Relaxed structures: amorphous SiO2/HfO2 with an oxide layer of 50% Ac and 50% Y

Each slab has the added oxide between SiO2 below and HfO2 above. Learned potentials melted, quenched and relaxed it. DFT then relaxed only its middle, for up to 12 steps.

A slab (Ac4Hf24O108Si24Y4), relaxed in r2SCAN:
164
Lattice="10.5 0 0 0 10.5 0 0 0 30" pbc="T T F"
O 3.287 2.171 5.544
O 3.533 9.895 5.488
O 1.272 0.677 5.577
O 3.229 7.18 5.837
O 9.991 2.781 5.931
Si 2.821 0.724 6.091
O 2.45 4.68 6.054
O 5.011 3.895 6.231
O 9.232 0.253 6.28
Si 0.002 1.269 6.338
O 7.404 2.807 6.387
Si 3.462 3.5 6.45
Si 3.416 8.642 6.518
Si 2.376 6.126 6.749
Si 8.826 3.444 6.859
O 0.836 6.633 6.911
O 8.62 5.064 6.957
Si 6.089 3.212 7.235
O 1.993 8.897 7.314
O 7.237 9.408 7.405
O 4.726 8.61 7.452
Si 8.752 9.887 7.579
O 3.221 0.674 7.697
O 6.768 6.92 7.651
Si 0.744 7.982 7.841
O 9.786 8.64 7.752
O 0.48 1.343 7.897
O 3.233 3.182 8.05
O 5.498 1.942 8.057
Si 7.53 5.58 8.073
Si 6.188 8.374 8.069
O 6.457 4.384 8.286
O 3.021 6.167 8.263
O 9.069 2.975 8.4
Si 3.953 1.817 8.599
O 8.807 0.345 8.899
Si 9.789 1.639 8.958
O 8.38 5.973 9.402
O 1.129 7.579 9.366
Si 2.546 6.843 9.675
O 6.117 8.42 9.686
O 3.844 1.569 10.172
O 3.642 7.858 10.302
O 10.236 1.828 10.475
Si 5.199 7.528 10.701
O 2.223 5.711 10.843
O 5.31 5.946 10.803
Si 8.591 5.596 10.941
O 7.824 4.22 11.21
O 10.149 5.295 11.294
Si 3.633 1.099 11.765
Si 9.606 1.203 11.831
Si 0.946 6.049 11.868
O 8.048 6.745 11.938
O 9.215 10.154 11.943
O 2.503 0.006 11.993
O 8.14 1.891 12.143
O 0.841 7.569 12.156
O 5.718 8.069 12.19
O 5.092 0.614 12.374
Si 7.441 3.321 12.469
O 3.231 2.493 12.619
O 5.876 3.155 12.611
Ac 4.176 4.793 12.558
Y 7.111 10.287 12.806
O 0.149 1.506 12.989
Si 6.983 7.321 13.008
O 1.451 5.242 13.261
Ac 0.86 9.52 13.404
O 7.946 4.012 13.885
O 6.311 6.084 13.875
O 7.561 8.49 13.88
Y 1.195 2.971 14.064
Y 5.053 1.753 14.423
O 7.272 1.034 14.649
Si 6.838 4.804 14.808
Si 1.598 5.862 14.894
O 1.168 7.398 15.016
O 5.478 4.01 15.114
O 3.21 5.703 15.103
O 4.06 10.359 15.059
O 2.868 2.517 15.323
O 10.333 2.209 15.643
O 0.792 4.666 15.629
O 9.679 9.817 15.644
Hf 8.702 0.922 16.081
Ac 3.988 8.11 16.1
O 1.7 9.777 16.059
O 7.508 5.234 16.197
Hf 2.899 0.782 16.481
O 9.475 7.006 16.458
O 4.921 1.829 16.679
Y 3.895 3.994 16.841
Hf 0.3 8.473 16.816
O 6.1 8.16 17.04
Si 8.544 5.965 17.2
Hf 0.31 3.346 17.332
O 7.257 0.23 17.485
O 2.077 7.531 17.608
O 1.801 1.934 17.814
O 9.16 2.112 17.81
O 9.447 4.872 18.03
O 3.796 10.243 17.987
O 1.996 4.448 18.06
O 4.351 5.709 18.268
O 9.378 9.091 18.262
Hf 5.648 1.16 18.413
Hf 7.174 8.862 18.392
O 7.801 6.644 18.515
O 4.255 2.837 18.878
Hf 2.471 6.222 19.093
O 6.837 2.514 19.282
O 1.35 9.667 19.523
O 5.756 9.835 19.477
O 0.31 3.105 19.573
Hf 8.864 2.529 19.745
Hf 2.335 2.752 19.677
O 0.559 6.653 19.671
Hf 3.374 9.632 19.852
Hf 9.279 6.108 19.995
Ac 5.54 4.552 20.086
Hf 10.018 9.512 20.11
O 8.862 0.66 20.427
O 3.21 7.718 20.412
O 3.036 0.989 20.539
O 2.975 4.504 20.522
O 8.593 7.962 20.54
O 8.289 4.392 20.552
O 4.466 2.598 22.172
O 9.719 2.593 22.188
O 4.467 6.1 22.168
O 9.718 6.095 22.189
O 4.465 9.601 22.171
O 9.717 9.591 22.186
O 1.941 2.598 22.37
O 7.192 2.601 22.377
O 1.938 6.098 22.365
O 7.194 6.103 22.377
O 1.938 9.595 22.367
O 7.191 9.604 22.378
Hf 3.058 0.847 22.653
Hf 8.309 0.851 22.672
Hf 3.057 4.35 22.652
Hf 8.309 4.351 22.673
Hf 3.057 7.848 22.65
Hf 8.309 7.853 22.671
Hf 0.478 2.595 23.767
Hf 5.719 2.602 23.76
Hf 0.477 6.096 23.767
Hf 5.719 6.102 23.757
Hf 0.476 9.593 23.765
Hf 5.717 9.603 23.76
O 9.686 0.845 24.141
O 4.428 0.854 24.128
O 9.681 4.343 24.145
O 4.426 4.355 24.126
O 4.426 7.852 24.124
O 9.682 7.851 24.144
O 1.628 0.844 24.184
O 6.869 0.854 24.195
O 1.624 4.349 24.185
O 6.866 4.353 24.189
O 1.625 7.842 24.185
O 6.866 7.854 24.19

A slab (Ac4Hf24O108Si24Y4), relaxed in r2SCAN:
164
Lattice="10.5 0 0 0 10.5 0 0 0 29" pbc="T T F"
O 6.418 1.572 5.055
O 6.151 4.342 5.081
O 4.098 6.416 5.056
O 1.29 6.825 5.101
O 8.534 3.008 5.228
O 9.166 7.465 5.201
O 7.341 9.453 5.362
O 0.769 2.7 5.627
Si 6.956 3.012 5.625
O 6.619 6.899 5.633
O 4.811 10.078 5.62
O 10.021 4.987 5.69
Si 5.498 5.743 5.689
Si 6.309 0.128 5.815
Si 10.364 6.546 5.831
Si 2.75 7.057 5.795
Si 7.791 7.989 5.915
Si 9.867 3.431 6.036
O 2.774 8.665 6.026
O 2.642 0.963 6.085
Si 3.431 10.082 6.449
Si 2.055 2.389 6.583
O 3.116 3.634 6.604
O 5.06 5.32 7.195
O 2.64 6.227 7.189
O 6.863 2.955 7.258
O 6.517 0.387 7.4
O 10.346 6.828 7.442
Si 3.524 4.917 7.548
O 8.091 8.083 7.523
O 9.66 3.035 7.611
O 1.585 2.335 8.142
O 3.594 10.123 8.056
Si 6.589 1.735 8.285
Si 9.029 7.041 8.362
O 8.13 5.674 8.536
Si 0.13 2.845 8.903
O 5.063 1.604 8.954
O 3.694 4.409 9.082
Si 4.05 0.402 9.38
O 7.603 1.889 9.52
O 10.061 4.179 9.856
O 9.63 6.955 9.879
O 0.122 1.64 10.001
Si 8.94 5.42 9.981
O 2.743 0.928 10.178
O 4.769 9.802 10.342
O 5.451 5.883 10.395
Si 4.606 4.449 10.469
Si 1.271 0.838 10.834
O 5.75 3.26 10.795
Si 6.971 2.18 11.015
O 6.746 8.211 11.065
O 7.91 5.63 11.234
O 0.841 9.808 11.156
Si 6.534 6.57 11.403
Si 5.95 9.604 11.416
O 6.663 0.587 11.547
O 3.566 4.503 11.657
O 8.028 2.64 12.106
O 1.348 1.595 12.298
O 2.062 7.613 12.257
Si 1.047 8.807 12.453
O 5.875 6.557 12.873
Y 3.536 6.225 12.96
O 10.092 8.263 12.955
O 5.41 9.426 12.972
O 3.659 0.934 13.38
Si 2.043 0.891 13.629
Ac 0.587 3.985 13.702
O 1.603 9.821 13.664
Si 4.839 0.049 14.039
Y 7.999 1.548 13.98
O 2.639 4.778 14.262
O 9.708 5.883 14.275
Si 9.673 7.474 14.321
O 5.994 0.977 14.718
O 8.208 7.988 14.844
O 1.535 1.75 14.86
O 9.199 2.978 14.877
Y 5.979 7.489 14.933
O 3.858 7.028 15.055
O 4.379 9.705 15.321
O 9.006 0.319 15.469
O 6.183 5.478 15.639
O 0.044 8.095 15.575
Ac 3.931 4.743 16.245
O 0.7 4.1 16.463
Ac 8.302 4.847 16.457
Ac 2.362 8.42 16.502
Hf 8.995 9.212 16.469
Y 0.055 1.916 16.594
O 6.671 9.044 16.687
Hf 5.471 0.274 16.895
O 0.449 10.138 17.307
O 5.812 2.163 17.363
O 8.846 2.685 17.618
O 3.683 10.362 17.629
O 2.367 6.105 17.799
O 10.009 6.355 18.03
O 4.723 6.727 17.999
O 7.597 6.795 18.008
Hf 0.82 4.911 18.299
O 3.62 3.237 18.358
O 8.745 9.734 18.41
Hf 6.136 7.997 18.522
O 0.666 2.863 18.864
O 5.877 10.082 18.883
O 7.285 4.174 19.078
O 2.118 8.715 19.127
Hf 5.666 2.988 19.202
Hf 0.439 9.907 19.291
Hf 8.885 2.923 19.556
Hf 3.495 6.271 19.61
Hf 8.809 6.695 19.64
Hf 3.654 10.045 19.624
O 1.939 0.731 19.797
O 7.165 1.701 19.885
Hf 2.483 2.76 19.861
O 2.049 4.819 20.003
Hf 7.719 10.269 19.988
O 9.737 4.804 20.109
O 4.537 8.16 20.146
O 9.673 0.963 20.171
O 4.438 1.46 20.198
O 4.76 4.778 20.174
O 7.316 8.188 20.151
O 10.042 8.244 20.202
O 3.376 2.991 21.826
O 8.626 2.991 21.829
O 3.376 6.493 21.827
O 8.626 6.492 21.829
O 3.377 9.991 21.826
O 8.627 9.989 21.828
O 0.654 2.988 22.029
O 5.905 2.99 22.024
O 0.654 6.487 22.027
O 5.905 6.489 22.023
O 0.655 9.988 22.026
O 5.904 9.99 22.023
Hf 4.794 1.241 22.311
Hf 10.043 1.236 22.314
Hf 4.793 4.741 22.309
Hf 10.042 4.737 22.315
Hf 4.792 8.24 22.309
Hf 10.042 8.237 22.314
Hf 2.13 2.987 23.414
Hf 7.379 2.989 23.414
Hf 2.13 6.487 23.414
Hf 7.379 6.489 23.414
Hf 2.131 9.986 23.413
Hf 7.378 9.989 23.413
O 0.985 1.236 23.839
O 3.427 1.239 23.783
O 6.234 1.24 23.836
O 8.675 1.238 23.786
O 0.984 4.738 23.842
O 3.425 4.739 23.782
O 6.234 4.741 23.837
O 8.675 4.741 23.788
O 0.986 8.237 23.838
O 3.426 8.24 23.785
O 6.234 8.24 23.835
O 8.675 8.24 23.788

A slab (Ac4Hf24O108Si24Y4), relaxed in r2SCAN:
164
Lattice="10.5 0 0 0 10.5 0 0 0 29" pbc="T T F"
O 2.559 4.74 5.029
O 4.433 6.752 5.043
O 5.259 4.156 5.099
O 10.474 4.151 5.366
Si 4.066 5.213 5.477
O 2.59 8.597 5.476
O 5.133 9.379 5.539
O 5.955 1.586 5.584
O 7.864 3.404 5.777
O 10.284 9.016 5.754
Si 4.122 8.143 5.882
Si 6.244 3.152 5.963
Si 1.242 4.993 5.981
O 0.971 6.608 6.012
O 7.634 10.082 6.04
Si 6.064 0.06 6.197
Si 1.165 8.214 6.184
Si 9.262 3.897 6.441
Si 8.955 9.348 6.68
O 3.843 5.244 7.076
O 9.126 5.378 7.083
O 8.441 7.936 7.254
O 5.896 3.523 7.509
O 1.379 4.453 7.533
O 4.256 7.725 7.481
O 5.434 0.229 7.697
O 9.848 2.943 7.656
O 1.408 8.662 7.717
O 6.817 6.023 7.857
Si 8.358 6.497 7.933
O 9.446 10.3 7.894
Si 3.867 6.323 8.27
Si 0.545 3.571 8.63
Si 6.134 4.733 8.571
O 2.432 6.508 8.975
Si 5.826 0.506 9.24
O 1.767 2.691 9.245
Si 1.727 7.97 9.215
Si 9.028 0.316 9.336
O 4.833 5.514 9.287
O 7.441 0.647 9.386
O 8.715 6.605 9.563
O 2.209 0.292 9.719
O 10.101 1.457 9.747
O 7.035 4.112 9.717
O 10.387 4.256 9.888
O 4.98 9.772 9.901
O 5.181 1.782 10.007
O 0.481 7.604 10.149
Si 1.195 1.472 10.172
O 2.802 8.547 10.332
O 9.381 9.7 10.412
Si 3.464 10.022 10.457
Si 9.662 6.977 10.876
Y 8.471 4.09 11.172
Ac 2.017 4.668 11.422
Si 4.653 1.883 11.566
O 1.211 1.865 11.697
O 3.756 0.436 11.793
O 3.889 3.237 11.797
O 10.037 5.704 11.799
Si 9.187 9.605 12.023
O 9.093 7.974 12.056
O 7.811 10.369 12.351
O 5.871 1.627 12.626
O 8.431 2.431 12.736
O 7.505 5.342 12.854
O 10.414 10.114 12.952
Si 7.4 1.242 13.162
O 3.164 5.891 13.324
O 1.145 3.769 13.473
Hf 0.987 1.654 13.732
O 5.551 7.066 13.766
O 2.869 1.982 14.064
Si 6.577 5.844 14.07
O 3.32 8.418 14.177
Ac 9.495 4.676 14.316
Si 3.981 6.941 14.279
Y 1.11 8.578 14.273
O 5.626 4.569 14.52
Ac 4.374 0.314 14.741
O 7.163 0.752 14.685
Y 3.196 4.052 14.672
O 0.34 6.645 14.867
O 1.585 0.101 15.003
O 10.344 2.31 15.355
O 7.525 6.134 15.383
O 4.772 2.607 15.712
O 7.58 3.236 15.702
Si 6.028 3.598 15.82
O 3.979 6.25 15.776
O 1.773 4.671 16.292
O 1.18 8.483 16.429
Y 8.225 1.303 16.619
O 9.676 4.953 16.774
Hf 0.676 6.543 16.823
Hf 0.498 3.293 17.04
O 3.737 10.43 17.04
Hf 1.385 10.412 17.077
O 5.906 4.479 17.226
O 9.91 0.008 17.268
Hf 7.892 5.928 17.435
O 9.346 7.271 17.61
O 1.928 1.985 17.74
Hf 4.249 5.854 17.832
O 6.257 1.827 17.907
O 6.003 6.929 17.87
O 9.369 2.571 18.001
O 2.463 6.806 17.983
Hf 4.912 0.307 18.559
O 6.637 9.688 18.573
O 4.033 4.148 18.937
O 1.489 9.606 18.9
O 0.822 4.189 18.96
O 7.804 4.568 18.998
Hf 6.145 3.293 19.185
Ac 9.507 9.021 19.367
Hf 2.358 2.914 19.512
Hf 5.962 8.06 19.543
Hf 2.473 8.046 19.589
O 4.228 9.282 19.647
Hf 9.449 3.374 19.78
O 4.269 6.782 19.847
O 4.215 1.746 19.855
O 0.704 7.269 20.035
O 7.726 7.297 19.989
O 0.619 1.97 20.096
O 7.716 2.247 20.08
O 2.461 0.047 21.594
O 5.959 0.047 21.594
O 9.463 0.047 21.594
O 2.459 5.298 21.592
O 5.961 5.298 21.593
O 9.462 5.298 21.591
O 2.461 2.572 21.786
O 5.961 2.573 21.788
O 9.458 2.573 21.786
O 2.46 7.824 21.784
O 5.96 7.824 21.787
O 9.46 7.824 21.786
Hf 0.709 1.458 22.076
Hf 4.21 1.458 22.077
Hf 7.709 1.458 22.077
Hf 0.709 6.708 22.075
Hf 4.21 6.709 22.075
Hf 7.71 6.709 22.075
Hf 2.461 4.044 23.175
Hf 5.961 4.045 23.176
Hf 9.46 4.045 23.175
Hf 2.46 9.294 23.176
Hf 5.961 9.294 23.177
Hf 9.461 9.294 23.177
O 0.709 5.339 23.549
O 4.209 5.338 23.549
O 7.712 5.338 23.549
O 0.711 0.089 23.551
O 4.21 0.088 23.552
O 7.71 0.087 23.551
O 0.709 2.897 23.599
O 4.21 2.897 23.602
O 7.71 2.896 23.604
O 0.711 8.146 23.6
O 4.209 8.146 23.601
O 7.711 8.146 23.603

A slab (Ac4Hf24O108Si24Y4), relaxed in r2SCAN:
164
Lattice="10.5 0 0 0 10.5 0 0 0 29" pbc="T T F"
O 8.712 0.802 5.041
O 3.571 0.845 5.208
O 0.924 1.578 5.156
O 3.072 6.178 5.197
O 9.361 3.34 5.283
O 2.744 3.464 5.297
O 6.132 10.405 5.439
O 8.337 8.736 5.482
Si 9.87 1.815 5.621
O 0.664 5.128 5.604
Si 2.43 1.911 5.725
O 8.807 6.131 5.692
O 4.128 8.732 5.667
Si 2.249 4.91 5.845
Si 7.721 10.218 5.785
Si 9.651 4.77 6.027
Si 4.583 10.281 5.966
Si 3.612 7.319 6.253
Si 8.448 7.494 6.523
O 4.711 6.505 7.131
O 9.931 1.533 7.224
O 7.008 7.413 7.217
O 2.352 7.602 7.263
O 2.51 1.845 7.352
O 7.852 10.403 7.397
O 2.392 4.998 7.47
O 4.439 0.126 7.569
O 9.295 4.494 7.599
O 9.434 7.773 7.801
O 7.606 2.42 7.893
O 6.715 4.896 7.981
Si 6.062 6.389 7.992
Si 8.604 1.15 8.078
Si 2.115 6.365 8.302
Si 3.667 1.329 8.371
Si 7.96 3.932 8.352
O 4.771 2.489 8.747
O 0.616 6.21 8.847
Si 9.949 7.228 9.209
O 5.743 6.846 9.49
O 9.038 0.961 9.624
O 3.025 6.404 9.626
O 3.154 1.247 9.934
O 8.687 6.484 9.884
O 8.249 3.915 9.965
Si 4.071 2.64 10.26
O 0.024 8.28 10.282
O 3.043 3.878 10.425
Si 8.305 5.276 10.847
Si 2.965 5.42 10.929
Si 5.657 6.618 11.075
Si 9.086 0.83 11.244
O 5.116 2.646 11.447
O 6.817 5.499 11.441
O 10.393 10.412 11.623
O 7.656 0.204 11.719
O 4.389 5.779 11.693
Si 10.47 8.747 11.837
O 1.765 5.717 11.908
O 5.819 7.963 11.873
O 9.23 2.099 12.223
O 9.236 5.184 12.162
Y 6.907 2.214 12.411
O 9.206 8.248 12.665
O 1.3 8.705 12.765
Y 1.415 0.505 13.24
O 3.492 0.564 13.181
Ac 7.08 9.012 13.415
Si 8.471 5.159 13.592
O 7.543 3.834 13.755
O 7.495 6.423 13.971
Ac 1.709 6.542 14.043
O 5.999 1.191 14.126
O 1.375 2.563 14.208
O 3.323 4.521 14.336
Y 5.413 5.284 14.285
Si 4.415 0.923 14.42
O 4.249 7.117 14.471
O 9.595 5.146 14.782
Si 2.574 3.28 15.055
O 0.476 0.155 15.246
O 3.777 2.169 15.278
Ac 9.672 2.64 15.433
O 4.527 10.095 15.393
O 8.502 0.17 15.7
O 9.886 8.22 15.991
O 6.533 4.884 16.088
Y 8.255 6.585 16.087
Hf 4.296 8.252 16.061
Si 9.842 9.847 16.073
O 6.31 7.818 16.237
O 1.735 4.007 16.303
O 2.3 7.801 16.311
Ac 6.461 0.719 17.221
O 7.995 2.876 17.464
O 10.179 5.99 17.721
O 10.247 9.939 17.713
O 2.781 1.791 17.841
Hf 0.918 7.835 17.778
O 5.274 2.728 17.931
O 4.844 9.224 17.93
O 0.092 2.553 18.014
Hf 6.463 4.311 18.008
O 4.976 6.125 18.005
O 7.673 9.2 17.97
O 7.585 6.208 18.092
Hf 1.108 4.466 18.206
Hf 6.316 7.78 18.479
Hf 1.287 0.767 18.562
O 2.063 6.375 18.632
O 2.081 9.314 18.606
O 7.896 0.89 19.355
Hf 3.903 2.43 19.409
Hf 8.974 2.574 19.373
O 2.649 4.082 19.397
Hf 8.876 9.584 19.521
O 7.86 4.276 19.625
Hf 3.796 5.844 19.556
Hf 8.983 6.086 19.562
Hf 3.793 9.709 19.625
O 10.296 7.875 19.704
O 5.107 0.724 19.886
O 10.393 4.42 19.923
O 10.327 0.778 20.018
O 5.116 4.308 19.962
O 4.786 7.791 20.021
O 7.713 7.804 20.027
O 2.559 0.842 20.108
O 3.927 2.544 21.637
O 9.181 2.562 21.636
O 3.933 6.033 21.643
O 9.184 6.062 21.635
O 3.926 9.557 21.646
O 9.179 9.551 21.644
O 1.204 2.555 21.838
O 6.456 2.553 21.824
O 6.457 6.05 21.826
O 1.212 6.056 21.835
O 6.451 9.554 21.84
O 1.205 9.553 21.851
Hf 0.092 0.805 22.129
Hf 5.335 0.805 22.127
Hf 0.092 4.308 22.122
Hf 5.336 4.3 22.121
Hf 0.092 7.803 22.134
Hf 5.343 7.799 22.124
Hf 2.676 2.551 23.226
Hf 7.92 2.558 23.217
Hf 2.675 6.047 23.228
Hf 7.926 6.053 23.217
Hf 2.676 9.551 23.234
Hf 7.923 9.555 23.225
O 3.966 0.804 23.603
O 6.773 0.81 23.65
O 9.212 0.812 23.591
O 3.965 4.291 23.597
O 6.771 4.304 23.646
O 9.212 4.312 23.588
O 3.967 7.795 23.591
O 6.776 7.801 23.648
O 9.215 7.804 23.6
O 1.525 0.806 23.659
O 1.522 4.306 23.655
O 1.527 7.798 23.664

A slab (Ac4Hf24O108Si24Y4), relaxed in r2SCAN:
164
Lattice="10.5 0 0 0 10.5 0 0 0 30" pbc="T T F"
O 4.519 5.859 5.458
O 6.736 7.377 5.597
O 4.384 8.617 5.559
O 4.951 3.143 5.792
O 8.844 5.83 5.935
O 5.227 0.574 5.994
Si 5.155 7.275 5.981
O 8.979 3.137 6.134
O 2.621 10.382 6.246
O 0.638 4.596 6.391
Si 4.517 4.554 6.449
Si 8.043 7.101 6.532
Si 4.161 9.939 6.466
O 8.569 0.456 6.64
O 9.036 8.365 6.593
O 1.422 2.11 6.701
Si 9.541 4.578 6.65
Si 5.426 1.963 6.809
O 3.075 4.313 7.142
Si 8.461 1.982 7.156
Si 1.598 0.597 7.282
Si 1.624 3.633 7.256
O 6.899 2.22 7.375
Si 9.264 9.726 7.43
O 0.322 10.137 7.475
O 5.689 4.797 7.556
O 5.017 7.252 7.607
O 7.51 6.721 8.029
O 4.37 9.854 8.105
O 4.508 1.939 8.163
O 9.303 4.631 8.284
Si 6.006 6.187 8.328
O 9.339 2.092 8.537
O 2.257 0.732 8.761
O 1.1 3.578 8.809
Si 3.866 0.668 8.947
O 8.564 9.489 8.897
Si 10.008 3.449 9.169
O 5.995 5.843 9.887
Si 7.803 9.852 10.275
O 4.149 0.559 10.539
O 6.588 8.714 10.459
O 7.13 0.764 10.583
O 9.782 3.617 10.751
Si 6.472 5.566 11.39
O 0.892 7.196 11.355
O 8.905 9.378 11.382
O 2.213 9.432 11.585
O 8.102 5.455 11.685
Si 3.533 10.284 11.86
O 5.792 4.263 12.011
Si 9.355 4.474 12.045
Si 6.116 8.471 11.969
O 5.905 6.871 12.218
O 2.735 5.228 12.344
Si 1.149 8.48 12.329
O 4.715 9.24 12.348
Ac 5.984 1.828 12.496
Si 1.449 6.1 12.482
O 0.067 5.246 12.777
O 8.666 0.867 12.93
O 3.354 0.909 12.965
Si 8.868 9.709 13
O 7.144 9.087 13.093
O 0.053 9.354 13.079
O 8.841 3.447 13.227
O 1.785 7.45 13.53
Y 4.4 5.048 13.811
Si 9.058 2.003 14.019
O 5.211 3.172 14.384
O 8.85 9.508 14.719
O 10.384 1.654 14.854
O 5.763 6.289 14.939
O 7.811 1.986 15.069
O 4.768 0.489 15.237
O 2.483 5.317 15.236
Ac 2.497 0.78 15.3
Ac 7.917 5.393 15.43
O 10.195 7.061 15.428
Ac 5.697 8.739 15.533
Si 9.294 8.348 15.802
Y 5.743 2.148 16.209
Y 1.773 7.266 16.157
O 7.876 7.707 16.26
O 3.184 8.957 16.439
Si 2.108 4.317 16.46
Y 9.001 0.799 16.599
O 3.179 3.077 16.559
O 0.52 3.986 16.648
O 10.29 9.288 16.745
O 6.973 3.876 16.84
O 7.099 10.353 16.882
O 2.387 5.32 17.78
O 8.937 2.496 18.339
O 5.37 7.992 18.346
O 1.766 0.025 18.386
O 8.762 5.154 18.428
O 1.686 7.859 18.415
O 5.286 2.626 18.501
O 5.126 10.466 18.466
Hf 10.433 3.878 18.643
O 5.304 5.18 18.563
Hf 3.508 9.288 18.644
O 8.927 10.462 18.642
O 8.829 8.02 18.69
Hf 7.06 9.353 18.737
O 1.787 2.912 18.796
Hf 7.012 4.061 18.818
Hf 3.662 3.945 18.851
Hf 0.08 9.25 18.907
O 0.23 5.467 19.916
Hf 1.86 6.634 20.049
Hf 8.833 6.575 20.004
Hf 5.338 6.689 19.964
Hf 5.232 1.282 20.056
Hf 1.795 1.351 20.07
Hf 8.822 1.378 20.11
O 7.012 0.242 20.207
O 3.478 5.451 20.232
O 3.469 0.195 20.267
O 7.074 5.55 20.27
O 3.557 8.025 20.345
O 0.117 0.215 20.376
O 3.648 2.735 20.521
O 7.127 2.758 20.452
O 10.412 2.779 20.49
O 0.14 7.963 20.521
O 6.971 8.04 20.465
O 1.812 6.872 22.142
O 5.306 6.868 22.146
O 8.804 6.869 22.143
O 1.816 1.616 22.167
O 5.308 1.614 22.168
O 8.803 1.614 22.169
O 1.815 9.399 22.34
O 5.317 9.397 22.343
O 8.812 9.398 22.341
O 1.812 4.143 22.352
O 5.308 4.141 22.362
O 8.809 4.14 22.358
Hf 0.061 3.028 22.649
Hf 0.063 8.283 22.62
Hf 3.564 8.28 22.622
Hf 7.063 8.279 22.625
Hf 3.56 3.025 22.654
Hf 7.057 3.027 22.655
Hf 1.815 0.359 23.744
Hf 5.315 0.359 23.747
Hf 8.813 0.358 23.746
Hf 1.812 5.621 23.731
Hf 5.308 5.621 23.738
Hf 8.81 5.621 23.733
O 0.062 1.654 24.119
O 3.562 1.653 24.128
O 7.057 1.655 24.13
O 0.059 6.913 24.092
O 3.557 6.912 24.099
O 7.057 6.913 24.101
O 0.062 4.473 24.167
O 3.557 4.471 24.174
O 7.06 4.473 24.173
O 0.064 9.71 24.158
O 3.566 9.709 24.158
O 7.067 9.71 24.164

A slab (Ac4Hf24O108Si24Y4), relaxed in r2SCAN:
164
Lattice="10.5 0 0 0 10.5 0 0 0 30" pbc="T T F"
O 7.79 6.24 5.483
O 4.939 6.402 5.535
O 10.41 6.859 5.473
O 6.233 4.165 5.708
O 9.533 4.225 5.814
O 0.733 9.463 5.845
O 2.525 7.428 5.858
O 2.498 0.951 6.023
Si 6.339 5.727 6.038
O 10.414 1.648 6.13
O 7.831 2.153 6.105
Si 9.263 5.832 6.066
Si 0.988 7.881 6.194
O 5.089 1.95 6.267
Si 1.001 0.464 6.471
Si 9.294 2.764 6.539
Si 6.422 2.822 6.576
Si 3.802 6.824 6.65
Si 3.625 1.691 6.935
O 2.949 3.075 7.422
O 6.349 5.993 7.645
O 4.55 7.909 7.615
O 3.467 5.588 7.683
O 9.305 6.053 7.69
O 0.857 7.606 7.796
O 1.061 4.887 8.033
O 0.977 0.293 8.077
O 7.126 8.416 8.12
O 3.947 0.714 8.168
O 9.174 3.035 8.163
O 6.599 3.22 8.163
Si 2.572 4.368 8.296
Si 0.24 6.236 8.426
Si 5.906 7.375 8.35
O 9.079 9.995 8.809
O 6.504 0.295 8.913
Si 7.905 3.385 9.14
Si 7.565 9.588 9.139
Si 5.003 0.681 9.444
Si 0.067 10.362 9.354
O 2.823 4.056 9.823
O 8.037 4.863 9.821
O 5.641 7.168 9.918
O 0.05 6.281 10.008
O 0.68 9.063 10.113
O 5.19 1.999 10.428
O 7.708 2.401 10.437
O 4.498 9.954 10.366
O 10.471 1.033 10.479
O 7.411 9.026 10.671
Si 6.436 7.831 11.158
Si 6.383 2.558 11.422
Si 2.571 3.737 11.402
Si 7.862 5.188 11.392
O 2.017 2.199 11.545
Si 0.259 5.923 11.563
O 2.808 8.356 11.57
Si 1.235 8.738 11.603
O 1.359 4.799 11.816
O 7.289 6.636 11.802
Si 4.091 9.346 11.81
Si 0.772 1.22 11.896
O 6.72 4.146 11.947
O 9.338 5.23 12.133
O 3.906 3.991 12.184
O 0.485 7.407 12.228
O 5.316 8.267 12.241
O 1.07 10.156 12.404
O 6.337 1.816 12.85
O 3.907 10.331 13.004
O 0.016 1.848 13.173
Ac 4.843 5.571 13.684
O 2.576 5.758 14.383
Si 6.306 2.246 14.452
O 7.109 6.2 14.808
O 7.835 2.573 14.938
O 5.231 3.393 14.856
Hf 0.591 1.487 15.059
Ac 9.027 4.841 15.05
Ac 4.03 9.539 15.236
O 5.875 1.016 15.446
O 2.484 1.229 15.406
O 4.516 7.089 15.879
O 1.984 8.37 15.886
O 9.974 0.15 15.961
O 0.043 3.04 16.061
Hf 2.485 6.378 16.148
Y 8.01 0.913 16.546
Y 3.991 2.286 16.542
O 0.498 5.893 16.733
Y 6.497 6.833 16.748
O 7.249 9.356 16.934
O 3.24 4.559 17.053
O 7.79 4.973 17.113
O 4.147 0.085 17.46
Ac 0.269 8.752 17.533
Y 0.438 4.065 18.009
O 8.374 2.39 18.283
O 2.421 2.535 18.43
O 2.475 7.651 18.446
O 5.392 2.85 18.541
O 5.511 5.473 18.51
O 8.6 7.517 18.477
O 5.51 8.236 18.726
Hf 7.272 4.178 18.817
Hf 7.42 9.155 18.902
Hf 3.631 9.352 18.902
O 9.153 10.331 18.9
Hf 3.721 4.266 18.988
O 1.725 10.225 19.089
O 9.318 4.79 19.369
O 1.777 5.002 19.413
O 6.892 0.331 19.927
Hf 2.097 1.43 20.05
Hf 8.807 1.466 20.008
Hf 5.443 1.658 20.224
Hf 8.931 6.543 20.206
Hf 2.135 6.757 20.221
Hf 5.519 6.755 20.188
O 3.942 0.327 20.261
O 0.2 2.202 20.361
O 7.142 5.513 20.398
O 3.893 5.606 20.5
O 0.244 7.56 20.521
O 7.236 2.789 20.646
O 3.718 2.855 20.667
O 7.304 8.03 20.696
O 3.74 8.109 20.7
O 1.996 1.578 22.316
O 5.494 1.577 22.316
O 8.995 1.577 22.317
O 1.993 6.827 22.317
O 5.495 6.828 22.319
O 8.995 6.828 22.319
O 1.998 4.103 22.509
O 5.495 4.102 22.512
O 8.996 4.101 22.515
O 1.996 9.353 22.512
O 5.498 9.352 22.511
O 8.995 9.351 22.516
Hf 0.247 2.989 22.8
Hf 3.746 2.988 22.801
Hf 7.244 2.989 22.8
Hf 0.246 8.238 22.803
Hf 3.746 8.24 22.801
Hf 7.245 8.238 22.805
Hf 1.997 0.325 23.899
Hf 5.496 0.323 23.899
Hf 8.996 0.324 23.901
Hf 1.997 5.573 23.899
Hf 5.495 5.573 23.901
Hf 8.997 5.573 23.901
O 0.246 1.615 24.27
O 3.745 1.617 24.272
O 7.242 1.615 24.271
O 0.249 4.423 24.325
O 3.746 4.426 24.328
O 7.244 4.427 24.325
O 0.246 6.863 24.274
O 3.742 6.867 24.271
O 7.245 6.866 24.276
O 0.246 9.676 24.326
O 3.747 9.677 24.325
O 7.245 9.676 24.33
